Relaxed surfaces of La4Pt9Ga24 (C2/m)

Miller indices refer to the conventional cell with roughly a = 7.6 Å, b = 13.1 Å, c = 13.3 Å, beta = 100.9°. A slab's termination, or an adsorbate's site, needn't be the most stable one. Unless it was free, the lattice is the bulk crystal's, which may come from another functional.

A (010) slab (48 Ga, 8 La and 18 Pt atoms), relaxed in r2SCAN:
74
Lattice="7.612 0 0 -2.5461 13.1268 0 0 0 26.6799" pbc="T T F"
Ga 2.501 0.649 7.793
La 5.075 2.541 7.766
La -0.009 10.586 7.766
Ga 2.565 12.477 7.793
Ga 2.494 4.569 7.882
Ga 5.106 5.755 7.948
Ga -0.041 7.372 7.948
Ga 2.572 8.558 7.882
Pt 0 0 8.006
Pt 0.012 4.904 8.068
Pt 5.054 8.223 8.068
Ga 0.569 2.445 8.373
Ga 4.497 10.682 8.373
Ga 2.748 2.386 9.888
Ga 2.318 10.741 9.888
Ga 6.31 0.725 10.042
Ga -1.244 12.402 10.042
Pt 3.806 0 10.121
Ga 6.342 4.295 10.084
Pt 3.805 4.72 10.147
Pt 1.261 8.407 10.147
Ga -1.277 8.832 10.084
Ga 1.277 5.848 10.164
Ga 3.789 7.278 10.164
Ga 0.511 2.405 11.248
Ga 4.555 10.721 11.248
Ga 2.499 0.778 12.227
La 5.038 2.485 12.232
Ga 2.459 4.294 12.214
Ga 2.607 8.833 12.214
La 0.028 10.641 12.232
Ga 2.567 12.349 12.227
Pt 0 0 12.252
Pt -0.05 4.75 12.278
Ga 5.078 5.813 12.278
Ga -0.012 7.314 12.278
Pt 5.116 8.377 12.278
Pt 3.806 0 14.428
La 1.232 2.485 14.448
Pt 3.756 4.75 14.401
Ga 1.272 5.813 14.402
Ga 3.794 7.314 14.402
Pt 1.31 8.377 14.401
La 3.834 10.641 14.448
Ga 6.305 0.778 14.452
Ga 6.265 4.294 14.466
Ga -1.199 8.833 14.466
Ga -1.239 12.349 14.452
Ga 4.317 2.405 15.432
Ga 0.749 10.721 15.432
Pt -0.001 4.72 16.533
Ga 5.083 5.848 16.516
Ga -0.017 7.278 16.516
Pt 5.067 8.407 16.533
Pt 0 0 16.559
Ga 2.504 0.725 16.638
Ga 2.537 4.295 16.596
Ga 2.529 8.832 16.596
Ga 2.562 12.402 16.638
Ga 6.554 2.386 16.792
Ga -1.488 10.741 16.792
Ga 4.375 2.445 18.307
Ga 0.691 10.682 18.307
Pt 3.818 4.904 18.612
Pt 1.248 8.223 18.612
Pt 3.806 0 18.674
Ga 1.301 5.755 18.732
Ga 3.765 7.372 18.732
Ga 6.3 4.569 18.798
Ga -1.234 8.558 18.798
Ga 6.307 0.649 18.887
La 1.269 2.541 18.914
La 3.797 10.586 18.914
Ga -1.241 12.477 18.887

A (010) slab with O added as an adsorbate (48 Ga, 8 La, 1 O and 18 Pt atoms), relaxed in r2SCAN with the first 50 atoms held:
75
Lattice="7.612 0 0 -2.5461 13.1268 0 0 0 26.6799" pbc="T T F"
Ga 2.501 0.649 6.543
La 5.075 2.541 6.516
La -0.009 10.586 6.516
Ga 2.565 12.477 6.543
Ga 2.494 4.569 6.632
Ga 2.572 8.558 6.632
Ga 5.106 5.755 6.698
Ga -0.041 7.372 6.698
Pt 0 0 6.756
Pt 0.012 4.904 6.818
Pt 5.054 8.223 6.818
Ga 0.569 2.445 7.123
Ga 4.497 10.682 7.123
Ga 2.748 2.386 8.638
Ga 2.318 10.741 8.638
Ga 6.31 0.725 8.792
Ga 6.342 4.295 8.834
Ga -1.277 8.832 8.834
Ga -1.244 12.402 8.792
Pt 3.806 0 8.871
Pt 3.805 4.72 8.897
Ga 1.277 5.848 8.914
Ga 3.789 7.278 8.914
Pt 1.261 8.407 8.897
Ga 0.511 2.405 9.998
Ga 4.555 10.721 9.998
Pt 0 0 11.002
Ga 2.499 0.778 10.977
La 5.038 2.485 10.982
Ga 2.459 4.294 10.964
Pt -0.05 4.75 11.028
Ga 5.078 5.813 11.028
Ga -0.012 7.314 11.028
Pt 5.116 8.377 11.028
Ga 2.607 8.833 10.964
La 0.028 10.641 10.982
Ga 2.567 12.349 10.977
Pt 3.806 0 13.178
Ga 6.305 0.778 13.202
La 1.232 2.485 13.198
Ga 6.265 4.294 13.216
Pt 3.756 4.75 13.151
Ga 1.272 5.813 13.152
Ga 3.794 7.314 13.152
Pt 1.31 8.377 13.151
Ga -1.199 8.833 13.216
La 3.834 10.641 13.198
Ga -1.239 12.349 13.202
Ga 4.317 2.405 14.182
Ga 0.749 10.721 14.182
Ga 5.082 5.885 15.205
Pt 0.012 0.005 15.303
Pt 0.016 4.761 15.261
Ga -0.015 7.315 15.273
Pt 5.069 8.409 15.306
Ga 2.54 8.833 15.341
Ga 2.512 0.718 15.404
Ga 2.54 4.251 15.354
Ga 2.572 12.392 15.385
Ga 6.593 2.396 15.548
Ga -1.485 10.743 15.545
Ga 4.398 2.434 17.016
Ga 0.681 10.686 17.08
Pt 3.863 4.9 17.341
Ga 1.408 5.797 17.382
Pt 1.284 8.251 17.377
Pt 1.286 13.118 17.427
Ga 6.299 4.599 17.459
Ga 6.329 0.629 17.621
Ga 3.808 7.367 17.578
Ga -1.209 8.569 17.564
Ga -1.232 12.497 17.63
La 3.8 10.563 17.673
La 1.291 2.617 17.781
O 0.298 4.545 18.479

A (010) slab with O added as an adsorbate (48 Ga, 8 La, 1 O and 18 Pt atoms), relaxed in r2SCAN with the first 50 atoms held:
75
Lattice="7.612 0 0 -2.5461 13.1268 0 0 0 26.6799" pbc="T T F"
Ga 2.501 0.649 6.543
La 5.075 2.541 6.516
La -0.009 10.586 6.516
Ga 2.565 12.477 6.543
Ga 2.494 4.569 6.632
Ga 2.572 8.558 6.632
Ga 5.106 5.755 6.698
Ga -0.041 7.372 6.698
Pt 0 0 6.756
Pt 0.012 4.904 6.818
Pt 5.054 8.223 6.818
Ga 0.569 2.445 7.123
Ga 4.497 10.682 7.123
Ga 2.748 2.386 8.638
Ga 2.318 10.741 8.638
Ga 6.31 0.725 8.792
Ga 6.342 4.295 8.834
Ga -1.277 8.832 8.834
Ga -1.244 12.402 8.792
Pt 3.806 0 8.871
Pt 3.805 4.72 8.897
Ga 1.277 5.848 8.914
Ga 3.789 7.278 8.914
Pt 1.261 8.407 8.897
Ga 0.511 2.405 9.998
Ga 4.555 10.721 9.998
Pt 0 0 11.002
Ga 2.499 0.778 10.977
La 5.038 2.485 10.982
Ga 2.459 4.294 10.964
Pt -0.05 4.75 11.028
Ga 5.078 5.813 11.028
Ga -0.012 7.314 11.028
Pt 5.116 8.377 11.028
Ga 2.607 8.833 10.964
La 0.028 10.641 10.982
Ga 2.567 12.349 10.977
Pt 3.806 0 13.178
Ga 6.305 0.778 13.202
La 1.232 2.485 13.198
Ga 6.265 4.294 13.216
Pt 3.756 4.75 13.151
Ga 1.272 5.813 13.152
Ga 3.794 7.314 13.152
Pt 1.31 8.377 13.151
Ga -1.199 8.833 13.216
La 3.834 10.641 13.198
Ga -1.239 12.349 13.202
Ga 4.317 2.405 14.182
Ga 0.749 10.721 14.182
Ga -0.028 7.256 15.236
Ga 2.536 4.253 15.348
Pt -0.004 4.71 15.291
Ga 5.071 5.842 15.251
Ga 2.527 8.826 15.332
Ga 2.478 0.68 15.404
Pt 5.095 8.446 15.41
Ga -1.516 10.791 15.38
Ga 2.537 12.47 15.393
Pt 5.047 13.094 15.373
Ga 6.532 2.362 15.55
Ga 0.825 10.691 16.777
Ga 4.394 2.392 17.155
Ga 3.692 7.287 17.337
Pt 1.223 8.206 17.332
Pt 3.788 4.84 17.368
Ga 6.273 4.522 17.51
Ga 1.301 5.751 17.516
Pt 1.215 13.079 17.464
Ga 6.317 0.597 17.648
Ga -1.131 8.899 17.559
La 1.264 2.475 17.674
La 3.752 10.574 17.754
Ga -1.15 12.431 18.13
O -1.758 10.597 18.472

A (010) slab (48 Ga, 8 La and 18 Pt atoms), relaxed in HSE06+D4 with the first 50 atoms held:
74
Lattice="7.612 0 0 -2.5461 13.1268 0 0 0 26.6799" pbc="T T F"
Ga 2.501 0.649 6.543
La 5.075 2.541 6.516
La -0.009 10.586 6.516
Ga 2.565 12.477 6.543
Ga 2.494 4.569 6.632
Ga 2.572 8.558 6.632
Ga 5.106 5.755 6.698
Ga -0.041 7.372 6.698
Pt 0 0 6.756
Pt 0.012 4.904 6.818
Pt 5.054 8.223 6.818
Ga 0.569 2.445 7.123
Ga 4.497 10.682 7.123
Ga 2.748 2.386 8.638
Ga 2.318 10.741 8.638
Ga 6.31 0.725 8.792
Ga 6.342 4.295 8.834
Ga -1.277 8.832 8.834
Ga -1.244 12.402 8.792
Pt 3.806 0 8.871
Pt 3.805 4.72 8.897
Ga 1.277 5.848 8.914
Ga 3.789 7.278 8.914
Pt 1.261 8.407 8.897
Ga 0.511 2.405 9.998
Ga 4.555 10.721 9.998
Pt 0 0 11.002
Ga 2.499 0.778 10.977
La 5.038 2.485 10.982
Ga 2.459 4.294 10.964
Pt -0.05 4.75 11.028
Ga 5.078 5.813 11.028
Ga -0.012 7.314 11.028
Pt 5.116 8.377 11.028
Ga 2.607 8.833 10.964
La 0.028 10.641 10.982
Ga 2.567 12.349 10.977
Pt 3.806 0 13.178
Ga 6.305 0.778 13.202
La 1.232 2.485 13.198
Ga 6.265 4.294 13.216
Pt 3.756 4.75 13.151
Ga 1.272 5.813 13.152
Ga 3.794 7.314 13.152
Pt 1.31 8.377 13.151
Ga -1.199 8.833 13.216
La 3.834 10.641 13.198
Ga -1.239 12.349 13.202
Ga 4.317 2.405 14.182
Ga 0.749 10.721 14.182
Pt 0.003 4.719 15.244
Ga 5.082 5.851 15.215
Ga -0.016 7.276 15.215
Pt 5.063 8.408 15.244
Pt 0 0 15.27
Ga 2.527 4.285 15.306
Ga 2.539 8.842 15.306
Ga 2.5 0.713 15.352
Ga 2.566 12.414 15.352
Ga 6.564 2.389 15.488
Ga -1.498 10.737 15.488
Ga 4.367 2.439 16.985
Ga 0.699 10.688 16.985
Pt 3.815 4.894 17.31
Pt 1.251 8.233 17.31
Pt 3.806 0 17.389
Ga 1.303 5.766 17.375
Ga 3.763 7.361 17.375
Ga 6.293 4.586 17.491
Ga -1.228 8.541 17.491
Ga 6.312 0.64 17.572
La 1.269 2.537 17.592
La 3.797 10.59 17.592
Ga -1.246 12.487 17.572

A (010) slab with O added as an adsorbate (48 Ga, 8 La, 1 O and 18 Pt atoms), relaxed in HSE06+D4 with the first 50 atoms held:
75
Lattice="7.612 0 0 -2.5461 13.1268 0 0 0 26.6799" pbc="T T F"
Ga 2.501 0.649 6.543
La 5.075 2.541 6.516
La -0.009 10.586 6.516
Ga 2.565 12.477 6.543
Ga 2.494 4.569 6.632
Ga 2.572 8.558 6.632
Ga 5.106 5.755 6.698
Ga -0.041 7.372 6.698
Pt 0 0 6.756
Pt 0.012 4.904 6.818
Pt 5.054 8.223 6.818
Ga 0.569 2.445 7.123
Ga 4.497 10.682 7.123
Ga 2.748 2.386 8.638
Ga 2.318 10.741 8.638
Ga 6.31 0.725 8.792
Ga 6.342 4.295 8.834
Ga -1.277 8.832 8.834
Ga -1.244 12.402 8.792
Pt 3.806 0 8.871
Pt 3.805 4.72 8.897
Ga 1.277 5.848 8.914
Ga 3.789 7.278 8.914
Pt 1.261 8.407 8.897
Ga 0.511 2.405 9.998
Ga 4.555 10.721 9.998
Pt 0 0 11.002
Ga 2.499 0.778 10.977
La 5.038 2.485 10.982
Ga 2.459 4.294 10.964
Pt -0.05 4.75 11.028
Ga 5.078 5.813 11.028
Ga -0.012 7.314 11.028
Pt 5.116 8.377 11.028
Ga 2.607 8.833 10.964
La 0.028 10.641 10.982
Ga 2.567 12.349 10.977
Pt 3.806 0 13.178
Ga 6.305 0.778 13.202
La 1.232 2.485 13.198
Ga 6.265 4.294 13.216
Pt 3.756 4.75 13.151
Ga 1.272 5.813 13.152
Ga 3.794 7.314 13.152
Pt 1.31 8.377 13.151
Ga -1.199 8.833 13.216
La 3.834 10.641 13.198
Ga -1.239 12.349 13.202
Ga 4.317 2.405 14.182
Ga 0.749 10.721 14.182
Pt 0.021 4.757 15.221
Ga 5.092 5.889 15.167
Ga -0.012 7.307 15.234
Pt 0.014 0.007 15.265
Ga 2.53 4.255 15.317
Pt 5.067 8.413 15.268
Ga 2.548 8.841 15.305
Ga 2.58 12.408 15.347
Ga 2.509 0.705 15.368
Ga 6.604 2.401 15.5
Ga -1.493 10.742 15.498
Ga 4.394 2.433 16.96
Ga 0.694 10.695 17.014
Pt 3.866 4.895 17.285
Ga 1.396 5.799 17.31
Pt 1.289 8.257 17.33
Ga 6.305 4.614 17.413
Pt 1.292 13.123 17.388
Ga 3.802 7.359 17.463
Ga -1.198 8.561 17.505
Ga 6.339 0.625 17.564
La 3.806 10.569 17.596
Ga -1.231 12.516 17.574
La 1.29 2.63 17.713
O 0.305 4.547 18.425
